Relaxed surfaces of ZrCo3 (Cmcm)

Miller indices refer to the conventional cell with roughly a = 3.9 Å, b = 8.9 Å, c = 6.3 Å. A slab's termination, or an adsorbate's site, needn't be the most stable one. Unless it was free, the lattice is the bulk crystal's, which may come from another functional.

A (112) slab (30 Co and 10 Zr atoms, net moment 42.3 μB), relaxed in r2SCAN:
40
Lattice="4.8816 0 0 -1.765 9.5063 0 0 0 25.5668" pbc="T T F"
Co -0.197 8.435 7.616
Co 2.928 0.794 7.691
Zr 4.154 3.304 7.992
Co -0.24 6.007 8.045
Co 1.843 4.805 8.182
Zr 2.131 7.616 8.36
Co 0.278 0.601 8.559
Co 1.632 2.554 8.619
Co -0.342 7.668 9.808
Co 3.204 5.701 9.855
Zr 2.681 0.61 10.252
Co 3.042 3.348 10.4
Co 0.3 2.165 10.52
Zr 0.64 4.94 10.614
Co -1.64 9.339 10.893
Co 1.861 7.385 10.994
Co 3.012 4.976 12.211
Co 1.638 3.014 12.307
Zr -0.63 7.434 12.57
Co 1.437 0.679 12.734
Co 1.886 9.011 12.833
Zr 3.953 2.255 12.997
Co 1.685 6.675 13.26
Co 0.311 4.714 13.356
Co 1.462 2.305 14.573
Co 0.082 0.351 14.674
Zr 2.683 4.749 14.953
Co 3.023 7.525 15.046
Co 0.281 6.341 15.166
Zr 0.643 9.079 15.315
Co 0.119 3.989 15.712
Co 3.665 2.022 15.759
Co 1.691 7.136 16.948
Co 3.046 9.089 17.008
Zr 1.192 2.073 17.207
Co 1.48 4.885 17.385
Co 3.563 3.682 17.522
Zr -0.83 6.386 17.575
Co 0.396 8.895 17.876
Co 3.52 1.255 17.951

A (131) slab (30 Co and 10 Zr atoms, net moment 41.6 μB), relaxed in r2SCAN:
40
Lattice="7.366 0 0 3.0981 6.6965 0 0 0 25.3871" pbc="T T F"
Co 5.164 6.054 7.756
Co 8.419 4.014 8.025
Zr 4.536 0.396 8.333
Co 7.298 0.062 8.413
Co 6.742 2.314 8.358
Zr 3.692 3.722 8.399
Co 1.839 1.617 8.451
Co 6.494 4.736 9.093
Co 9.368 5.208 9.774
Co 5.323 2.995 10.082
Co 3.436 1.634 10.41
Zr 4.669 6.299 10.401
Co 6.256 0.82 10.525
Zr 8.124 2.952 10.533
Co 7.413 6.142 10.764
Co 3.461 3.936 11.277
Co 6.246 4.407 11.926
Co 2.276 2.201 12.413
Co 7.721 0.824 12.595
Zr 5.036 2.055 12.695
Zr 8.937 5.468 12.692
Co 3.154 0.003 12.792
Co 4.331 5.322 12.974
Co 7.728 3.116 13.461
Co 3.146 3.587 14.11
Co 6.561 1.381 14.623
Co 4.619 0.006 14.862
Zr 5.849 4.571 14.854
Zr 1.938 1.224 14.986
Co 3.171 5.889 14.977
Co 8.65 4.528 15.305
Co 4.605 2.315 15.613
Co 7.479 2.787 16.294
Co 4.769 5.907 16.936
Co 3.577 0.764 16.974
Zr 2.915 3.801 16.988
Co 7.231 5.209 17.029
Zr 6.339 0.431 17.055
Co 5.555 3.509 17.362
Co 1.444 1.469 17.632

A (021) slab (18 Co and 6 Zr atoms, net moment 25 μB), relaxed in r2SCAN with the first 10 atoms held:
24
Lattice="3.9005 0 0 1.9503 7.6977 0 0 0 25.2453" pbc="T T F"
Zr 1.95 6.939 10.463
Zr 1.95 3.575 11.141
Co 3.901 1.738 11.856
Co 1.95 0.374 12.049
Co 3.901 5.667 11.969
Co 1.95 5.043 13.196
Co 1.95 7.448 13.276
Co 3.901 3.68 13.389
Zr 1.95 1.843 14.104
Zr 3.901 6.176 14.782
Zr 3.901 0.824 7.631
Co 1.95 5.632 8.237
Co 3.901 7.007 8.42
Co 1.95 3.327 8.525
Co 3.901 4.839 9.405
Co 3.901 2.431 9.466
Co 1.95 1.154 9.799
Co 1.95 4.263 15.446
Co 3.901 0.578 15.84
Co 3.901 2.987 15.78
Co 1.95 2.091 16.72
Co 1.95 6.109 16.825
Co 3.901 7.483 17.008
Zr 3.901 4.593 17.614

A (010) slab (18 Co and 6 Zr atoms, net moment 25.3 μB), relaxed in r2SCAN:
24
Lattice="3.9005 0 0 0 6.2632 0 0 0 27.0212" pbc="T T F"
Zr 0 4.697 7.585
Co 1.95 0.307 8.15
Co 1.95 2.824 8.15
Co 0 1.566 8.371
Co 1.95 4.697 9.45
Co 0 3.461 10.108
Co 0 5.933 10.108
Zr 1.95 1.566 10.532
Zr 1.95 4.697 11.974
Co 0 0.343 12.468
Co 0 2.789 12.468
Co 1.95 1.566 13.071
Co 0 4.697 13.95
Co 1.95 3.474 14.553
Co 1.95 5.921 14.553
Zr 0 1.566 15.048
Zr 0 4.697 16.489
Co 1.95 0.33 16.913
Co 1.95 2.802 16.913
Co 0 1.566 17.571
Co 1.95 4.697 18.65
Co 0 3.439 18.871
Co 0 5.956 18.871
Zr 1.95 1.566 19.436

A (023) slab (36 Co and 12 Zr atoms, net moment 51.5 μB), relaxed in r2SCAN:
48
Lattice="3.9005 0 0 1.9503 14.8144 0 0 0 25.7556" pbc="T T F"
Co 1.95 13.462 7.632
Co 3.901 4.471 8.012
Zr 3.901 7.929 8.106
Co 3.901 11.254 8.095
Zr 1.95 1.294 8.33
Co 1.95 5.957 8.426
Co 1.95 9.875 8.58
Co 3.901 13.607 8.664
Co 1.95 3.688 9.201
Co 3.901 0.215 9.718
Co 1.95 7.801 9.867
Co 3.901 2.64 10.01
Zr 1.95 12.075 9.963
Co 3.901 9.854 10.059
Zr 3.901 5.493 10.328
Co 3.901 13.813 10.912
Co 3.901 7.801 11.318
Zr 1.95 1.391 11.635
Co 1.95 4.218 11.686
Co 3.901 11.713 11.88
Co 1.95 6.701 12.129
Zr 1.95 9.547 12.096
Co 1.95 13.982 12.111
Co 3.901 3.113 12.476
Co 1.95 11.869 13.28
Co 3.901 0.999 13.645
Co 3.901 8.28 13.627
Zr 3.901 5.435 13.66
Co 1.95 3.269 13.876
Co 3.901 10.763 14.069
Zr 3.901 13.591 14.12
Co 1.95 7.181 14.437
Co 1.95 1.169 14.843
Zr 1.95 9.488 15.428
Co 1.95 5.128 15.697
Co 1.95 12.341 15.746
Zr 3.901 2.907 15.793
Co 3.901 7.18 15.888
Co 1.95 14.766 16.038
Co 3.901 11.293 16.555
Co 1.95 1.374 17.092
Co 3.901 5.106 17.176
Co 3.901 9.025 17.33
Zr 3.901 13.687 17.425
Zr 1.95 7.052 17.65
Co 1.95 3.728 17.661
Co 1.95 10.511 17.744
Co 3.901 1.519 18.124

A (121) slab (48 Co and 16 Zr atoms, net moment 65.5 μB), relaxed in r2SCAN:
64
Lattice="7.3785 0 0 3.2546 11.1335 0 0 0 25.1509" pbc="T T F"
Zr 7.438 6.148 7.594
Co 4.505 7.248 7.794
Co 6.371 8.679 7.922
Co 9.609 7.964 8.014
Zr 8.571 10.493 8.348
Co 3.299 1.774 8.418
Co 3.96 9.486 8.363
Co 1.776 3.849 8.494
Zr 0.659 1.45 8.919
Co 6.792 3.796 8.893
Co 5.392 5.599 9.099
Co 5.997 10.687 9.108
Co 5.474 1.849 9.158
Co 7.82 7.78 9.442
Co 4.119 3.746 9.507
Zr 2.666 6.031 9.753
Zr 5.211 8.104 10.272
Co 9.84 8.795 10.308
Co 4.048 10.603 10.381
Co 7.332 5.682 10.473
Co 1.498 3.386 10.68
Co 7.646 9.906 10.66
Co 6.08 0.351 10.826
Zr 3.415 1.376 11.018
Zr 6.246 3.335 11.456
Co 5.201 5.828 11.514
Co 3.544 4.14 11.767
Co 0.858 1.241 11.909
Co 3.18 7.049 12.149
Co 5.704 9.996 12.068
Co 8.915 5.272 12.155
Zr 7.886 7.839 12.289
Zr 3.071 9.884 12.862
Co 6.165 1.318 12.996
Co 7.776 10.674 13.002
Co 5.252 7.728 13.083
Co 6.843 5.349 13.242
Co 4.158 2.45 13.383
Co 2.5 0.762 13.637
Zr 1.456 3.254 13.695
Zr 4.287 5.213 14.133
Co 9 6.239 14.325
Co 6.203 3.204 14.471
Co 3.31 7.817 14.491
Co 0.369 0.907 14.678
Co 6.908 7.12 14.77
Co 8.495 8.929 14.843
Zr 5.745 9.62 14.879
Zr 5.036 0.559 15.398
Co 3.583 2.844 15.644
Co 3.137 9.943 15.709
Co 2.228 4.741 15.993
Co 4.959 7.036 16.043
Co 2.31 0.991 16.052
Zr 7.043 5.14 16.232
Co 0.91 2.794 16.258
Co 5.926 2.741 16.657
Co 4.403 4.816 16.733
Zr 2.385 7.23 16.802
Co 6.997 8.237 16.788
Co 8.726 9.759 17.136
Co 4.585 9.044 17.229
Co 6.451 10.475 17.357
Zr 0.264 0.441 17.557

A (311) slab (54 Co and 18 Zr atoms, net moment 74.6 μB), relaxed in r2SCAN:
72
Lattice="7.9409 0 0 -0.1039 10.9235 0 0 0 26.147" pbc="T T F"
Co 7.474 1.466 7.862
Zr 7.606 4.237 7.909
Co 6.9 7.737 7.995
Co 5.513 5.91 8.219
Co 5.008 9.222 8.202
Co 5.272 0.619 8.255
Zr 4.268 3.238 8.626
Co 3.294 6.306 8.606
Zr 2.498 0.266 8.92
Co 2.883 8.51 8.949
Co 1.179 2.375 9.146
Co 1.851 4.62 9.221
Co 0.677 8.434 9.34
Co 0.04 6.158 9.483
Zr 7.092 10.488 9.708
Co 6.674 2.448 9.778
Co 6.077 4.727 10.114
Zr 5.522 7.552 10.255
Co 4.204 9.8 10.316
Co 4.749 1.172 10.407
Co 3.82 4.963 10.463
Co 2.938 2.668 10.788
Co 1.771 9.77 11.047
Zr 2.21 6.912 11.102
Co 1.013 1.165 11.219
Zr 0.487 3.931 11.425
Co 7.799 8.404 11.594
Co 7.156 6.083 11.767
Co 6.711 1.245 11.866
Co 5.88 9.935 12.059
Zr 5.201 3.277 12.257
Co 4.778 6.108 12.367
Co 3.957 8.508 12.466
Zr 3.505 0.331 12.62
Co 2.817 4.694 12.746
Co 2.09 2.37 12.996
Co 1.638 8.59 13.151
Co 0.911 6.266 13.401
Zr 0.223 10.629 13.527
Co 7.712 2.452 13.681
Co 6.89 4.852 13.78
Zr 6.468 7.683 13.89
Co 5.789 1.025 14.088
Co 4.957 9.715 14.281
Co 4.513 4.877 14.38
Co 3.87 2.556 14.553
Zr 3.24 7.029 14.723
Co 2.715 9.795 14.929
Zr 1.518 4.048 15.045
Co 1.957 1.19 15.1
Co 0.79 8.292 15.359
Co 7.849 5.997 15.684
Co 6.92 9.788 15.74
Co 7.465 1.16 15.831
Zr 6.146 3.408 15.892
Co 5.591 6.233 16.033
Zr 4.576 0.472 16.439
Co 4.995 8.512 16.369
Co 3.688 4.802 16.664
Co 3.051 2.526 16.807
Co 1.877 6.34 16.926
Co 2.549 8.585 17.001
Co 0.844 2.45 17.198
Zr 1.23 10.694 17.227
Co 0.434 4.654 17.541
Zr 7.401 7.722 17.522
Co 6.661 1.738 17.945
Co 6.156 5.05 17.928
Co 6.397 10.341 17.892
Co 4.768 3.223 18.152
Zr 4.063 6.723 18.238
Co 4.195 9.494 18.285

A (061) slab (48 Co and 16 Zr atoms, net moment 67.8 μB), relaxed in r2SCAN:
64
Lattice="3.9005 0 0 1.9503 19.3152 0 0 0 27.04" pbc="T T F"
Co 1.95 17.357 7.824
Zr 3.901 12.844 8.176
Co 3.901 0.321 8.327
Co 1.95 14.825 8.264
Co 3.901 16.033 8.322
Zr 3.901 3.269 8.869
Co 1.95 1.493 9.053
Co 3.901 18.394 9.076
Co 1.95 11.183 9.156
Zr 3.901 6.916 9.552
Co 3.901 10.041 9.65
Co 1.95 8.783 9.778
Co 1.95 13.31 9.944
Co 3.901 14.704 10.332
Zr 1.95 16.625 10.289
Co 1.95 5.105 10.405
Zr 3.901 0.626 10.864
Co 3.901 12.278 10.902
Co 1.95 2.696 11.008
Co 3.901 4.04 11.175
Co 1.95 7.155 11.378
Co 3.901 8.608 11.785
Zr 1.95 10.546 11.772
Co 3.901 18.257 11.836
Co 3.901 6.206 12.3
Zr 1.95 13.91 12.418
Co 3.901 15.9 12.446
Co 1.95 17.252 12.714
Co 1.95 1.156 12.793
Co 3.901 2.506 13.113
Zr 1.95 4.441 13.184
Co 3.901 12.178 13.345
Co 3.901 0.135 13.695
Zr 1.95 7.873 13.855
Co 3.901 9.808 13.927
Co 1.95 11.158 14.247
Co 3.901 14.377 14.326
Co 1.95 15.729 14.594
Zr 3.901 17.719 14.622
Co 3.901 6.108 14.74
Co 1.95 13.372 15.204
Zr 1.95 1.768 15.268
Co 3.901 3.706 15.255
Co 1.95 5.159 15.662
Co 3.901 8.274 15.865
Co 1.95 9.618 16.032
Co 3.901 0.036 16.138
Zr 3.901 11.687 16.176
Co 1.95 7.209 16.634
Co 1.95 16.925 16.708
Zr 3.901 15.004 16.751
Co 3.901 18.319 17.096
Co 1.95 3.531 17.262
Co 3.901 2.273 17.39
Zr 3.901 5.398 17.488
Co 1.95 1.131 17.883
Co 1.95 10.821 17.987
Co 1.95 13.235 17.964
Zr 3.901 9.045 18.171
Co 3.901 11.993 18.713
Co 1.95 15.596 18.718
Co 3.901 16.804 18.776
Zr 1.95 18.785 18.864
Co 3.901 14.271 19.216

A (041) slab (30 Co and 10 Zr atoms, net moment 42.2 μB), relaxed in r2SCAN with the first 12 atoms held:
40
Lattice="3.9005 0 0 1.9503 13.3018 0 0 0 25.1733" pbc="T T F"
Co 3.901 5.099 10.617
Co 3.901 7.39 11.352
Co 1.95 0.138 11.714
Co 1.95 2.429 12.449
Zr 1.95 5.755 12.452
Co 3.901 11.139 12.536
Co 3.901 3.793 12.637
Zr 1.95 9.176 12.721
Co 1.95 12.503 12.724
Co 3.901 1.492 13.459
Co 3.901 7.541 13.821
Co 3.901 9.832 14.557
Co 1.95 12.15 7.826
Co 3.901 1.164 8.097
Zr 3.901 4.154 8.347
Co 3.901 10.883 8.445
Co 1.95 9.695 8.55
Zr 3.901 7.734 8.587
Co 1.95 2.383 8.688
Co 3.901 13.294 8.971
Co 1.95 6.062 9.642
Co 1.95 8.258 10.312
Zr 1.95 11.659 10.354
Co 1.95 3.767 10.508
Zr 3.901 1.707 10.591
Co 3.901 9.754 10.571
Co 3.901 5.178 14.602
Zr 3.901 13.224 14.582
Co 1.95 11.164 14.665
Zr 1.95 3.273 14.819
Co 1.95 6.673 14.862
Co 1.95 8.869 15.531
Co 3.901 1.638 16.203
Co 1.95 12.548 16.485
Co 1.95 5.236 16.624
Zr 3.901 7.198 16.586
Co 3.901 4.049 16.728
Zr 3.901 10.777 16.827
Co 1.95 0.465 17.077
Co 1.95 2.781 17.347

A (100) slab (36 Co and 12 Zr atoms, net moment 50.5 μB), relaxed in r2SCAN:
48
Lattice="6.2632 0 0 0 8.9502 0 0 0 24.7513" pbc="T T F"
Co 1.566 1.913 7.473
Co 4.697 7.038 7.473
Zr 4.697 0.746 7.594
Co 3.45 3.314 7.622
Co 5.944 3.314 7.622
Co 0.319 5.637 7.622
Co 2.813 5.637 7.622
Zr 1.566 8.205 7.594
Co 0.349 1.171 9.347
Co 2.782 1.171 9.347
Co 3.481 7.779 9.347
Co 5.914 7.779 9.347
Co 4.697 2.691 9.484
Zr 1.566 3.747 9.514
Zr 4.697 5.204 9.514
Co 1.566 6.259 9.484
Zr 4.697 0.693 11.314
Zr 1.566 8.257 11.314
Co 1.566 1.833 11.382
Co 3.477 3.28 11.439
Co 5.918 3.28 11.439
Co 0.345 5.671 11.439
Co 2.787 5.671 11.439
Co 4.697 7.117 11.382
Co 0.345 1.195 13.313
Co 2.787 1.195 13.313
Co 3.477 7.755 13.313
Co 5.918 7.755 13.313
Co 4.697 2.642 13.369
Zr 1.566 3.782 13.437
Zr 4.697 5.169 13.437
Co 1.566 6.309 13.369
Zr 4.697 0.729 15.237
Zr 1.566 8.222 15.237
Co 1.566 1.784 15.267
Co 4.697 7.166 15.267
Co 3.481 3.304 15.405
Co 5.914 3.304 15.405
Co 0.349 5.646 15.405
Co 2.782 5.646 15.405
Co 0.319 1.161 17.129
Co 2.813 1.161 17.129
Co 3.45 7.789 17.129
Co 5.944 7.789 17.129
Zr 1.566 3.73 17.157
Zr 4.697 5.221 17.157
Co 4.697 2.562 17.278
Co 1.566 6.388 17.278

A (110) slab (18 Co and 6 Zr atoms, net moment 25.5 μB), relaxed in r2SCAN with the first 8 atoms held:
24
Lattice="4.8816 0 0 0 6.2632 0 0 0 25.2789" pbc="T T F"
Zr 1.121 4.697 11.076
Zr 2.409 1.566 11.637
Co 3.437 4.697 12.085
Co 4.778 0.344 12.669
Co 4.778 2.787 12.669
Co 2.075 3.476 13.619
Co 2.075 5.919 13.619
Co 3.416 1.566 14.203
Zr 2.516 4.697 7.8
Zr 3.947 1.566 8.305
Co 0.115 4.697 8.508
Co 1.527 0.351 9.129
Co 1.527 2.78 9.129
Co 3.663 3.464 10.069
Co 3.663 5.931 10.069
Co 0.053 1.566 10.628
Zr 4.474 4.697 14.62
Zr 0.85 1.566 15.211
Co 1.886 4.697 15.736
Co 3.193 0.308 16.239
Co 3.193 2.823 16.239
Co 0.434 3.457 17.053
Co 0.434 5.938 17.053
Co 1.848 1.566 17.673

A (221) slab (36 Co and 12 Zr atoms, net moment 51.5 μB), relaxed in r2SCAN with the first 20 atoms held:
48
Lattice="4.8816 0 0 1.5583 13.0268 0 0 0 24.7733" pbc="T T F"
Co 1.651 6.747 10.397
Co 5.192 8.744 10.359
Co 4.995 3.335 10.938
Co 1.455 1.338 10.976
Co 5.192 11.093 11.029
Zr 3.967 6.47 11.367
Zr 2.68 9.635 11.687
Co 1.455 5.012 12.025
Co 3.633 1.74 12.078
Co 1.651 12.769 12.116
Co 3.633 4.089 12.749
Co 1.455 7.361 12.695
Co 4.995 9.358 12.658
Zr 3.967 12.492 13.086
Zr 1.121 2.631 13.406
Co 1.455 11.034 13.744
Co 4.975 5.765 13.835
Co 3.633 7.762 13.797
Co 4.778 0.357 14.414
Co 3.437 2.354 14.377
Co 1.807 4.469 7.644
Co 3.032 2.304 7.728
Co 1.836 12.106 7.757
Zr 5.558 7.465 8.16
Zr 4.089 10.704 8.435
Co 1.602 0.745 8.623
Co 0.373 2.71 8.603
Co 3.238 6.038 8.605
Co 1.62 10.295 9.099
Co 5.262 5.066 9.322
Co 3.037 8.29 9.258
Zr 3.932 0.47 9.713
Zr 2.696 3.624 9.972
Co 2.994 12.024 10.326
Co 3.653 10.103 14.447
Zr 2.392 5.477 14.801
Zr 1.156 8.631 15.06
Co 2.051 0.811 15.515
Co 4.708 4.034 15.451
Co 5.027 11.833 15.675
Co 1.85 3.063 16.168
Co 4.716 6.391 16.17
Co 3.487 8.355 16.151
Zr 2.557 11.424 16.338
Zr 4.412 1.636 16.614
Co 2.056 6.797 17.046
Co 4.811 10.022 17.016
Co 3.282 4.632 17.13
